Relaxed structures from a DFT study of these cases:
- trichloro(cyclopentadienyl)hafnium adsorbed on hydroxylated monoclinic ZrO2(-111), with 4.5 bridging OH per nm²
- the reaction HfCpCl3 → Hf(C5H5)Cl2* + Cl* (HfCpCl3 = trichloro(cyclopentadienyl)hafnium) on hydroxylated monoclinic ZrO2(-111), with 4.5 bridging OH per nm²
- the reaction O-H* + HfCpCl3 → O-HfCl3* + CpH (HfCpCl3 = trichloro(cyclopentadienyl)hafnium) on hydroxylated monoclinic ZrO2(-111), with 4.5 bridging OH per nm²
- the reaction O-H* + HfCpCl3 → O-Hf(C5H5)Cl2* + HCl (HfCpCl3 = trichloro(cyclopentadienyl)hafnium) on hydroxylated monoclinic ZrO2(-111), with 4.5 bridging OH per nm²

They can include metastable forms and reference structures, such as a clean host or a free molecule. Learned potentials proposed many of the starting structures, and made any amorphous part.

A slab (C5Cl3H17HfO78Zr36), relaxed in r2SCAN+rVV10 with the first 45 atoms held:
140
Lattice="11.9703 0 0 -4.9808 11.1149 0 0 0 30" pbc="T T F"
H 0.136 2.003 6.001
H 6.455 5.707 6.001
H 0.808 9.414 6
H 7.439 2.71 6.131
H 1.79 6.416 6.131
H -3.862 10.115 6.135
O -0.314 2.757 6.399
O 6.005 6.461 6.4
O 0.357 10.167 6.4
O 7.946 3.331 6.665
O 2.297 7.037 6.664
O -3.355 10.739 6.665
O 10.665 0.424 7.316
O 5.014 4.129 7.315
O -0.636 7.834 7.316
O 4.15 0.677 7.63
O 8.146 0.699 7.563
Zr 9.684 2.355 7.648
O -1.501 4.382 7.631
O 2.496 4.404 7.561
Zr 4.033 6.059 7.648
O -3.154 8.109 7.562
O 4.819 8.087 7.63
Zr -1.617 9.764 7.648
Zr 3.741 2.632 8.046
Zr -1.91 6.337 8.046
Zr 4.411 10.042 8.046
Zr 6.226 0.108 8.101
Zr 0.575 3.813 8.1
Zr 6.894 7.518 8.101
O 1.75 2.014 8.175
O 8.07 5.719 8.178
O 2.42 9.424 8.178
Zr 0.501 0.4 8.405
Zr 6.821 4.106 8.405
Zr 1.17 7.811 8.405
O 5.89 2.14 8.743
O 0.24 5.845 8.743
O 6.559 9.55 8.743
O -0.659 2.231 9.026
O 5.661 5.936 9.027
O 0.01 9.641 9.027
O 8.57 3.07 9.241
O 2.919 6.775 9.241
O -2.731 10.48 9.24
O 3.807 3.028 9.974
O -1.856 6.708 9.986
O 4.47 10.434 9.997
O 6.696 0.198 10.319
O 1.02 3.903 10.307
O 7.351 7.594 10.325
O 0.235 0.315 10.542
O 6.571 4.015 10.55
O 0.916 7.734 10.545
Zr 5.566 2.026 10.839
Zr -0.091 5.741 10.839
Zr 6.212 9.453 10.878
O 4.246 0.465 10.987
O 4.913 7.877 11.007
O -1.406 4.168 11.058
Zr -0.273 2.332 11.159
Zr 6.043 6.039 11.175
Zr 0.392 9.758 11.163
Zr -2.68 10.965 11.244
Zr 8.622 3.544 11.285
Zr 2.971 7.272 11.256
O 9.746 1.735 11.439
O 4.096 5.438 11.421
O -1.557 9.133 11.408
Zr 8.45 0.152 11.607
Zr 2.774 3.871 11.556
Zr -2.882 7.572 11.575
O 1.79 1.882 11.838
O 8.113 5.551 11.913
O 2.455 9.302 11.9
O 7.302 1.986 12.127
O 1.652 5.705 12.091
O -3.996 9.407 12.093
O 4.512 2.871 12.409
O -1.115 6.598 12.428
O 5.205 10.307 12.494
O -0.219 2.774 13.196
O 6.107 6.569 13.183
O 0.453 10.274 13.17
O 3.345 7.36 13.382
O -2.316 11.068 13.367
O 8.995 3.607 13.544
O 8.172 0.122 13.737
O 2.447 3.762 13.655
O -3.221 7.464 13.669
Zr 1.556 1.75 13.984
Zr 7.833 5.501 14.05
Zr 2.167 9.205 14.031
O 6.546 3.889 14.13
O 0.223 0.186 14.171
O 0.939 7.596 14.215
Zr 7.656 2.075 14.337
Zr 4.559 3.272 14.341
Zr 2.152 5.808 14.295
Zr -3.582 9.499 14.3
Zr -1.068 7.018 14.353
Zr 5.255 10.697 14.516
O 5.775 1.485 14.75
O -1.491 8.948 14.747
Zr -1.185 3.689 14.761
O 0.201 5.239 14.785
O 4.18 5.226 14.792
Zr 4.972 7.278 14.764
O 6.457 8.908 14.756
Zr -0.706 10.956 14.769
O 3.316 1.766 15.106
O -2.317 5.508 15.109
O 3.973 9.172 15.087
O 9.601 1.642 15.36
O 0.509 2.553 15.644
O 6.686 6.306 15.736
O 0.97 9.94 15.691
O 3.001 6.862 16.015
O -2.705 10.554 15.979
H 1.509 10.454 16.326
H 1.769 0.126 16.428
H 6.563 5.629 16.411
H 2.567 7.616 16.432
H 0.878 2.889 16.463
Cl 7.521 3.236 16.855
O -1.483 3.621 16.892
Cl 6.186 11.012 17.143
H -1.895 4.44 17.189
Hf 9.612 1.812 17.536
Cl 7.839 0.07 17.558
H -0.486 3.682 19.344
C -1.262 2.962 19.549
H 8.85 4.193 19.5
C 9.323 3.229 19.618
H -0.133 1.055 19.705
C 10.895 1.578 19.728
C 9.625 0.987 19.93
H 7.589 1.873 19.942
C 8.656 2.008 19.867
H 4.45 11.05 20.059

A slab (C5Cl3H17HfO78Zr36), relaxed in r2SCAN+rVV10 with the first 45 atoms held:
140
Lattice="11.9703 0 0 -4.9808 11.1149 0 0 0 30" pbc="T T F"
H 0.136 2.003 6.001
H 6.455 5.707 6.001
H 0.808 9.414 6
H 7.439 2.71 6.131
H 1.79 6.416 6.131
H -3.862 10.115 6.135
O -0.314 2.757 6.399
O 6.005 6.461 6.4
O 0.357 10.167 6.4
O 7.946 3.331 6.665
O 2.297 7.037 6.664
O -3.355 10.739 6.665
O 10.665 0.424 7.316
O 5.014 4.129 7.315
O -0.636 7.834 7.316
O 4.15 0.677 7.63
O 8.146 0.699 7.563
Zr 9.684 2.355 7.648
O -1.501 4.382 7.631
O 2.496 4.404 7.561
Zr 4.033 6.059 7.648
O -3.154 8.109 7.562
O 4.819 8.087 7.63
Zr -1.617 9.764 7.648
Zr 3.741 2.632 8.046
Zr -1.91 6.337 8.046
Zr 4.411 10.042 8.046
Zr 6.226 0.108 8.101
Zr 0.575 3.813 8.1
Zr 6.894 7.518 8.101
O 1.75 2.014 8.175
O 8.07 5.719 8.178
O 2.42 9.424 8.178
Zr 0.501 0.4 8.405
Zr 6.821 4.106 8.405
Zr 1.17 7.811 8.405
O 5.89 2.14 8.743
O 0.24 5.845 8.743
O 6.559 9.55 8.743
O -0.659 2.231 9.026
O 5.661 5.936 9.027
O 0.01 9.641 9.027
O 8.57 3.07 9.241
O 2.919 6.775 9.241
O -2.731 10.48 9.24
O 3.808 3.027 9.974
O -1.856 6.708 9.985
O 4.47 10.433 9.997
O 6.696 0.199 10.318
O 1.02 3.904 10.306
O 7.35 7.593 10.327
O 0.235 0.315 10.541
O 6.571 4.015 10.549
O 0.915 7.733 10.544
Zr 5.566 2.026 10.841
Zr -0.091 5.74 10.839
Zr 6.211 9.453 10.879
O 4.246 0.466 10.985
O 4.915 7.876 11.011
O -1.406 4.167 11.058
Zr -0.273 2.332 11.16
Zr 6.042 6.037 11.177
Zr 0.392 9.759 11.162
Zr -2.679 10.967 11.242
Zr 8.622 3.542 11.285
Zr 2.971 7.273 11.255
O 9.747 1.733 11.44
O 4.095 5.438 11.418
O -1.557 9.133 11.409
Zr 8.45 0.152 11.608
Zr 2.775 3.871 11.555
Zr -2.882 7.57 11.575
O 1.79 1.882 11.835
O 8.113 5.548 11.916
O 2.455 9.303 11.897
O 7.304 1.985 12.125
O 1.651 5.706 12.089
O -3.996 9.407 12.091
O 4.512 2.872 12.411
O -1.119 6.593 12.428
O 5.207 10.305 12.497
O -0.218 2.778 13.197
O 6.097 6.551 13.19
O 0.453 10.271 13.169
O 3.34 7.365 13.377
O -2.31 11.073 13.364
O 9.001 3.606 13.551
O 8.171 0.119 13.737
O 2.445 3.762 13.653
O -3.223 7.465 13.668
Zr 1.561 1.755 13.983
Zr 2.167 9.204 14.029
O 6.548 3.885 14.119
Zr 7.83 5.491 14.051
O 0.227 0.188 14.16
O 0.935 7.598 14.211
Zr 7.659 2.071 14.342
Zr 4.563 3.279 14.344
Zr 2.148 5.811 14.289
Zr -3.577 9.505 14.289
Zr -1.072 7.019 14.351
Zr 5.262 10.701 14.519
O 5.774 1.482 14.744
O -1.493 8.949 14.747
Zr -1.183 3.689 14.765
O 0.191 5.243 14.78
O 4.176 5.238 14.767
Zr 4.967 7.278 14.767
O 6.472 8.917 14.792
Zr -0.702 10.961 14.768
O 3.319 1.77 15.107
O -2.332 5.519 15.13
O 3.981 9.166 15.077
O 9.613 1.625 15.354
O 0.515 2.56 15.635
O 6.679 6.29 15.729
O 0.97 9.94 15.689
O 2.997 6.866 16.008
O -2.704 10.555 15.976
H 1.511 10.444 16.331
H 1.769 0.124 16.428
H 2.564 7.616 16.432
H 0.86 2.853 16.48
H 7.159 6.693 16.457
Cl 7.53 3.176 16.841
O -1.477 3.603 16.894
Cl 6.221 11.027 17.149
H -1.887 4.419 17.198
Hf 9.602 1.797 17.538
Cl 2.903 11.107 17.554
H -0.538 3.697 19.361
H 8.788 4.171 19.488
C -1.306 2.967 19.561
C 9.274 3.215 19.614
H -0.152 1.076 19.731
C 10.868 1.586 19.744
C 9.605 0.978 19.935
H 7.556 1.835 19.921
C 8.622 1.985 19.859
H 4.443 11.039 20.065

A slab (C5Cl3H17HfO78Zr36), relaxed in r2SCAN+rVV10 with the first 45 atoms held:
140
Lattice="11.9703 0 0 -4.9808 11.1149 0 0 0 30" pbc="T T F"
H 0.136 2.003 6.001
H 6.455 5.707 6.001
H 0.808 9.414 6
H 7.439 2.71 6.131
H 1.79 6.416 6.131
H -3.862 10.115 6.135
O -0.314 2.757 6.399
O 6.005 6.461 6.4
O 0.357 10.167 6.4
O 7.946 3.331 6.665
O 2.297 7.037 6.664
O -3.355 10.739 6.665
O 10.665 0.424 7.316
O 5.014 4.129 7.315
O -0.636 7.834 7.316
O 4.15 0.677 7.63
O 8.146 0.699 7.563
Zr 9.684 2.355 7.648
O -1.501 4.382 7.631
O 2.496 4.404 7.561
Zr 4.033 6.059 7.648
O -3.154 8.109 7.562
O 4.819 8.087 7.63
Zr -1.617 9.764 7.648
Zr 3.741 2.632 8.046
Zr -1.91 6.337 8.046
Zr 4.411 10.042 8.046
Zr 6.226 0.108 8.101
Zr 0.575 3.813 8.1
Zr 6.894 7.518 8.101
O 1.75 2.014 8.175
O 8.07 5.719 8.178
O 2.42 9.424 8.178
Zr 0.501 0.4 8.405
Zr 6.821 4.106 8.405
Zr 1.17 7.811 8.405
O 5.89 2.14 8.743
O 0.24 5.845 8.743
O 6.559 9.55 8.743
O -0.659 2.231 9.026
O 5.661 5.936 9.027
O 0.01 9.641 9.027
O 8.57 3.07 9.241
O 2.919 6.775 9.241
O -2.731 10.48 9.24
O 3.795 3.009 9.988
O -1.849 6.733 9.993
O 4.476 10.443 9.969
O 6.668 0.2 10.305
O 1.035 3.888 10.327
O 7.362 7.603 10.311
O 6.57 4.033 10.544
O 0.903 7.725 10.541
O 0.251 0.312 10.554
Zr 5.555 2.036 10.841
Zr 6.238 9.435 10.84
Zr -0.103 5.743 10.868
O -1.406 4.172 11.002
O 4.914 7.874 10.985
O 4.239 0.465 11.053
Zr -0.273 2.334 11.178
Zr 6.041 6.055 11.16
Zr 2.97 7.261 11.241
Zr 0.39 9.748 11.154
Zr 8.623 3.569 11.253
Zr -2.688 10.95 11.304
O 9.747 1.735 11.423
O 4.095 5.431 11.415
O -1.55 9.144 11.441
Zr 8.422 0.171 11.546
Zr 2.772 3.863 11.585
Zr -2.855 7.573 11.6
O 2.447 9.293 11.838
O 1.798 1.849 11.923
O 8.108 5.607 11.9
O 7.301 2.004 12.089
O 1.657 5.702 12.095
O -4.009 9.381 12.121
O 4.547 2.902 12.433
O 5.161 10.268 12.397
O -1.111 6.596 12.477
O -0.212 2.868 13.181
O 6.114 6.58 13.176
O 0.444 10.233 13.201
O 8.994 3.663 13.375
O 3.34 7.36 13.37
O -2.316 10.996 13.536
O 8.102 0.063 13.647
O 2.441 3.761 13.683
O -3.085 7.564 13.739
Zr 7.824 5.496 14.021
Zr 2.237 9.174 13.981
O 0.21 0.172 14.068
Zr 1.512 1.773 14.061
O 6.596 3.904 14.224
O 0.901 7.608 14.177
Zr 7.798 2.104 14.299
Zr 2.082 5.792 14.297
Zr 5.22 10.692 14.323
Zr 4.591 3.3 14.364
Zr -3.648 9.474 14.399
Zr -1.042 6.987 14.474
O 0.132 5.227 14.727
O 5.869 1.543 14.809
O 9.831 1.531 14.79
Zr -1.353 3.579 14.753
O 4.18 5.245 14.771
Zr 4.947 7.246 14.765
O 6.4 8.918 14.759
Zr -0.512 11.075 14.78
O 3.357 1.771 15.068
O -2.349 5.481 15.084
O 3.975 9.174 15.109
O -1.605 9.209 15.366
O 1.215 9.975 15.626
O 0.376 2.664 15.709
O 6.685 6.264 15.724
O 8.656 3.167 16.012
O 2.929 6.845 15.99
H 7.334 6.863 16.141
H 8.202 3.916 16.413
H 2.428 7.555 16.408
H 0.342 2.081 16.475
O -3.652 8.254 16.476
H 1.541 10.22 16.494
Cl -3.678 11.056 16.752
H 7.479 8.531 16.862
Cl -0.425 7.228 17.155
Cl 4.435 0.034 17.538
Hf -2.035 9.107 17.46
H 8.338 6.92 19.105
H 7.241 9.38 19.093
C -3.709 9.134 19.348
C -3.135 7.843 19.359
H 2.16 0.021 19.735
C -1.781 7.977 19.741
C -2.707 10.064 19.699
H -1.071 7.173 19.832
C -1.514 9.346 19.941
H -0.561 9.775 20.207

A slab (C5Cl3H17HfO78Zr36), relaxed in r2SCAN+rVV10 with the first 45 atoms held:
140
Lattice="11.9703 0 0 -4.9808 11.1149 0 0 0 30" pbc="T T F"
H 0.136 2.003 6.001
H 6.455 5.707 6.001
H 0.808 9.414 6
H 7.439 2.71 6.131
H 1.79 6.416 6.131
H -3.862 10.115 6.135
O -0.314 2.757 6.399
O 6.005 6.461 6.4
O 0.357 10.167 6.4
O 7.946 3.331 6.665
O 2.297 7.037 6.664
O -3.355 10.739 6.665
O 10.665 0.424 7.316
O 5.014 4.129 7.315
O -0.636 7.834 7.316
O 4.15 0.677 7.63
O 8.146 0.699 7.563
Zr 9.684 2.355 7.648
O -1.501 4.382 7.631
O 2.496 4.404 7.561
Zr 4.033 6.059 7.648
O -3.154 8.109 7.562
O 4.819 8.087 7.63
Zr -1.617 9.764 7.648
Zr 3.741 2.632 8.046
Zr -1.91 6.337 8.046
Zr 4.411 10.042 8.046
Zr 6.226 0.108 8.101
Zr 0.575 3.813 8.1
Zr 6.894 7.518 8.101
O 1.75 2.014 8.175
O 8.07 5.719 8.178
O 2.42 9.424 8.178
Zr 0.501 0.4 8.405
Zr 6.821 4.106 8.405
Zr 1.17 7.811 8.405
O 5.89 2.14 8.743
O 0.24 5.845 8.743
O 6.559 9.55 8.743
O -0.659 2.231 9.026
O 5.661 5.936 9.027
O 0.01 9.641 9.027
O 8.57 3.07 9.241
O 2.919 6.775 9.241
O -2.731 10.48 9.24
O 3.808 3.028 9.974
O -1.856 6.708 9.985
O 4.47 10.434 9.997
O 6.696 0.199 10.319
O 1.02 3.904 10.306
O 7.35 7.593 10.327
O 0.235 0.315 10.542
O 6.571 4.015 10.55
O 0.916 7.733 10.544
Zr 5.566 2.026 10.841
Zr -0.091 5.74 10.839
Zr 6.211 9.453 10.878
O 4.246 0.466 10.985
O 4.915 7.876 11.011
O -1.406 4.167 11.057
Zr -0.273 2.332 11.16
Zr 6.043 6.037 11.177
Zr 0.392 9.759 11.162
Zr -2.679 10.967 11.242
Zr 8.622 3.542 11.285
Zr 2.971 7.273 11.256
O 9.747 1.734 11.44
O 4.095 5.438 11.417
O -1.557 9.133 11.409
Zr 8.45 0.152 11.608
Zr 2.775 3.871 11.555
Zr -2.882 7.571 11.575
O 1.79 1.882 11.835
O 8.113 5.549 11.915
O 2.455 9.304 11.897
O 7.304 1.985 12.125
O 1.651 5.706 12.089
O -3.996 9.408 12.091
O 4.511 2.871 12.411
O -1.119 6.594 12.428
O 5.207 10.305 12.498
O -0.218 2.779 13.197
O 6.098 6.553 13.19
O 0.454 10.274 13.169
O 3.34 7.365 13.377
O -2.311 11.073 13.364
O 9.002 3.607 13.551
O 8.171 0.12 13.738
O 2.445 3.763 13.653
O -3.223 7.465 13.669
Zr 1.561 1.755 13.983
Zr 2.168 9.204 14.028
O 6.547 3.886 14.115
Zr 7.831 5.491 14.051
O 0.226 0.188 14.159
O 0.935 7.598 14.211
Zr 7.659 2.072 14.341
Zr 4.563 3.279 14.344
Zr 2.148 5.811 14.289
Zr -3.577 9.505 14.29
Zr -1.072 7.02 14.351
Zr 5.261 10.702 14.519
O 5.775 1.483 14.744
O -1.492 8.949 14.747
Zr -1.183 3.689 14.766
O 0.191 5.244 14.782
O 4.175 5.237 14.769
Zr 4.967 7.278 14.767
O 6.47 8.918 14.791
Zr -0.701 10.961 14.767
O 3.32 1.769 15.106
O -2.331 5.519 15.13
O 3.981 9.167 15.078
O 9.611 1.628 15.356
O 0.516 2.561 15.634
O 6.68 6.289 15.728
O 0.97 9.94 15.689
O 2.998 6.865 16.009
O -2.706 10.554 15.977
H 1.512 10.446 16.329
H 1.765 0.124 16.426
H 2.565 7.616 16.431
H 0.861 2.847 16.482
H 7.158 6.683 16.462
Cl 7.53 3.182 16.837
O -1.473 3.604 16.895
H -1.876 4.422 17.202
Cl 6.221 11.034 17.153
Hf 9.598 1.802 17.538
Cl 2.899 11.113 17.553
H -0.506 3.665 19.366
H 8.833 4.208 19.469
C -1.294 2.956 19.562
C 9.293 3.241 19.605
H -0.193 1.036 19.755
C 10.841 1.57 19.758
C 9.561 0.998 19.941
H 7.535 1.91 19.906
C 8.606 2.03 19.85
H 4.37 11.065 20.079

A slab (C5Cl3H17HfO78Zr36), relaxed in r2SCAN+rVV10 with the first 45 atoms held:
140
Lattice="11.9703 0 0 -4.9808 11.1149 0 0 0 30" pbc="T T F"
H 0.136 2.003 6.001
H 6.455 5.707 6.001
H 0.808 9.414 6
H 7.439 2.71 6.131
H 1.79 6.416 6.131
H -3.862 10.115 6.135
O -0.314 2.757 6.399
O 6.005 6.461 6.4
O 0.357 10.167 6.4
O 7.946 3.331 6.665
O 2.297 7.037 6.664
O -3.355 10.739 6.665
O 10.665 0.424 7.316
O 5.014 4.129 7.315
O -0.636 7.834 7.316
O 4.15 0.677 7.63
O 8.146 0.699 7.563
Zr 9.684 2.355 7.648
O -1.501 4.382 7.631
O 2.496 4.404 7.561
Zr 4.033 6.059 7.648
O -3.154 8.109 7.562
O 4.819 8.087 7.63
Zr -1.617 9.764 7.648
Zr 3.741 2.632 8.046
Zr -1.91 6.337 8.046
Zr 4.411 10.042 8.046
Zr 6.226 0.108 8.101
Zr 0.575 3.813 8.1
Zr 6.894 7.518 8.101
O 1.75 2.014 8.175
O 8.07 5.719 8.178
O 2.42 9.424 8.178
Zr 0.501 0.4 8.405
Zr 6.821 4.106 8.405
Zr 1.17 7.811 8.405
O 5.89 2.14 8.743
O 0.24 5.845 8.743
O 6.559 9.55 8.743
O -0.659 2.231 9.026
O 5.661 5.936 9.027
O 0.01 9.641 9.027
O 8.57 3.07 9.241
O 2.919 6.775 9.241
O -2.731 10.48 9.24
O 3.797 3.021 10.006
O -1.846 6.718 9.975
O 4.457 10.421 9.984
O 6.678 0.189 10.33
O 1.048 3.896 10.321
O 7.339 7.6 10.296
O 0.248 0.326 10.547
O 6.557 4.02 10.541
O 0.921 7.721 10.547
Zr -0.077 5.727 10.84
Zr 6.221 9.441 10.838
Zr 5.541 2.046 10.88
O 4.244 0.471 11.027
O -1.402 4.171 11.002
O 4.91 7.873 11.048
Zr -0.278 2.349 11.162
Zr 6.05 6.038 11.151
Zr 0.39 9.742 11.163
Zr 8.619 3.557 11.251
Zr 2.97 7.239 11.284
Zr -2.684 10.963 11.257
O 9.74 1.729 11.409
O 4.099 5.436 11.429
O -1.555 9.134 11.392
Zr 8.417 0.17 11.582
Zr 2.802 3.865 11.625
Zr -2.877 7.571 11.552
O 8.108 5.584 11.843
O 1.797 1.89 11.907
O 2.458 9.252 11.915
O 7.297 2.004 12.109
O 1.649 5.687 12.122
O -4.013 9.386 12.076
O -1.105 6.601 12.41
O 5.196 10.317 12.419
O 4.569 2.928 12.517
O -0.211 2.852 13.175
O 6.105 6.516 13.177
O 0.441 10.241 13.185
O 8.979 3.661 13.382
O -2.341 10.982 13.355
O 3.336 7.28 13.524
O -3.19 7.458 13.646
O 8.067 0.064 13.682
O 2.55 3.839 13.772
Zr 1.491 1.754 14.009
Zr 7.879 5.472 14.001
Zr 2.188 9.186 14.04
O 0.258 0.179 14.229
Zr 7.739 2.1 14.329
O 6.549 3.903 14.257
Zr -1.079 6.96 14.346
O 0.92 7.592 14.298
Zr -3.516 9.486 14.305
Zr 2.052 5.779 14.391
Zr 5.241 10.705 14.35
Zr 4.599 3.277 14.529
O 6.495 8.943 14.727
O 9.825 1.533 14.751
Zr -1.358 3.546 14.775
O 0.135 5.181 14.763
Zr 5.145 7.358 14.761
O -1.47 8.914 14.808
Zr -0.684 10.919 14.76
O 5.829 1.535 14.918
O 3.349 1.662 14.896
O -2.313 5.458 15.098
O 3.981 9.187 15.062
O 4.101 5.405 15.38
O 6.898 6.365 15.615
O 0.351 2.546 15.719
O 1.056 9.993 15.759
O 8.639 3.13 16.011
O -2.664 10.567 16.005
H 0.923 3.036 16.329
H 1.553 10.616 16.301
H 1.862 0.188 16.43
H 6.761 5.878 16.446
H 8.144 3.794 16.507
O 2.132 6.39 16.501
H 1.408 6.903 16.866
Cl 2.971 3.237 17.151
Cl 4.987 7.7 17.379
Hf 3.694 5.548 17.611
Cl 5.962 4.413 17.759
H 0.896 6.258 19.035
C 1.903 6.039 19.359
H 2.888 8.036 19.366
C 2.944 6.974 19.546
H 1.853 3.834 19.618
C 2.401 4.759 19.678
C 4.089 6.266 19.982
C 3.753 4.898 20.059
H 5.061 6.69 20.177
H 4.423 4.095 20.321

A slab (C5Cl3H17HfO78Zr36), relaxed in r2SCAN+rVV10 with the first 45 atoms held:
140
Lattice="11.9703 0 0 -4.9808 11.1149 0 0 0 30" pbc="T T F"
H 0.136 2.003 6.001
H 6.455 5.707 6.001
H 0.808 9.414 6
H 7.439 2.71 6.131
H 1.79 6.416 6.131
H -3.862 10.115 6.135
O -0.314 2.757 6.399
O 6.005 6.461 6.4
O 0.357 10.167 6.4
O 7.946 3.331 6.665
O 2.297 7.037 6.664
O -3.355 10.739 6.665
O 10.665 0.424 7.316
O 5.014 4.129 7.315
O -0.636 7.834 7.316
O 4.15 0.677 7.63
O 8.146 0.699 7.563
Zr 9.684 2.355 7.648
O -1.501 4.382 7.631
O 2.496 4.404 7.561
Zr 4.033 6.059 7.648
O -3.154 8.109 7.562
O 4.819 8.087 7.63
Zr -1.617 9.764 7.648
Zr 3.741 2.632 8.046
Zr -1.91 6.337 8.046
Zr 4.411 10.042 8.046
Zr 6.226 0.108 8.101
Zr 0.575 3.813 8.1
Zr 6.894 7.518 8.101
O 1.75 2.014 8.175
O 8.07 5.719 8.178
O 2.42 9.424 8.178
Zr 0.501 0.4 8.405
Zr 6.821 4.106 8.405
Zr 1.17 7.811 8.405
O 5.89 2.14 8.743
O 0.24 5.845 8.743
O 6.559 9.55 8.743
O -0.659 2.231 9.026
O 5.661 5.936 9.027
O 0.01 9.641 9.027
O 8.57 3.07 9.241
O 2.919 6.775 9.241
O -2.731 10.48 9.24
O 3.807 3.017 9.99
O -1.838 6.769 9.977
O 4.466 10.437 9.987
O 6.697 0.185 10.32
O 1.032 3.895 10.303
O 7.349 7.628 10.312
O 0.253 0.326 10.54
O 0.915 7.725 10.547
O 6.557 4.022 10.552
Zr 5.566 2.024 10.852
Zr -0.108 5.736 10.851
Zr 6.22 9.463 10.853
O 4.246 0.464 10.98
O -1.423 4.183 10.951
O 4.91 7.873 10.996
Zr 0.419 9.733 11.145
Zr -0.288 2.345 11.164
Zr 8.612 3.572 11.242
Zr 6.027 6.068 11.175
Zr 2.973 7.259 11.271
Zr -2.673 10.989 11.261
O 9.744 1.744 11.424
O 4.102 5.413 11.443
O -1.531 9.161 11.484
Zr 8.443 0.137 11.621
Zr 2.77 3.847 11.569
Zr -2.875 7.591 11.558
O 1.788 1.886 11.886
O 8.072 5.638 11.851
O 2.492 9.263 11.904
O 7.312 1.982 12.108
O 1.633 5.669 12.089
O -3.984 9.421 12.11
O -1.179 6.556 12.449
O 5.222 10.303 12.435
O 4.521 2.837 12.472
O -0.148 3.013 13.139
O 0.566 10.394 13.11
O 6.088 6.633 13.235
O 8.973 3.735 13.336
O 2.707 0.018 13.441
O 3.339 7.259 13.383
O 2.477 3.779 13.698
O -3.171 7.556 13.696
O 8.11 0.04 13.753
O 0.826 7.674 13.938
O 0.263 0.227 13.986
Zr 1.53 1.829 14.04
Zr 7.852 5.518 13.988
O 6.553 3.912 14.141
Zr 2.304 9.102 14.083
Zr 7.783 2.135 14.264
Zr 2.024 5.805 14.253
Zr -3.472 9.557 14.29
Zr 4.586 3.3 14.409
Zr -1.089 7.091 14.379
Zr 5.31 10.802 14.409
O 9.852 1.657 14.53
Zr -0.472 11.047 14.617
Zr -1.344 3.643 14.697
O 5.875 1.567 14.892
O 0.156 5.334 14.864
Zr 4.949 7.13 14.902
O 4.224 9.101 14.862
O -1.469 9.161 14.904
O 4.076 5.236 15.014
O -2.324 5.511 15.029
O 3.349 1.74 15.148
O 6.767 9.158 15.35
O 0.312 2.584 15.705
O 6.729 6.138 15.671
O 2.673 7.276 15.739
O 1.128 9.993 15.716
O 8.683 3.169 15.961
H 0.015 1.865 16.281
H 1.655 10.551 16.298
O -3.452 10.684 16.312
H 8.244 3.889 16.428
H 7.238 6.554 16.387
H 2.249 0.035 16.743
H 2.51 7.363 16.681
Cl 10.308 0.148 17.026
Cl -3.119 7.659 17.127
Hf 7.173 9.511 17.417
Cl 5.238 7.82 17.597
H 0.433 1.118 18.973
H -2.286 10.766 18.982
C 0.522 0.08 19.256
C -3.274 10.424 19.254
C -3.599 9.122 19.687
C 6.455 10.36 19.688
H -2.914 8.296 19.768
H 5.419 10.644 19.776
C 6.987 9.078 19.944
H 6.429 8.213 20.262
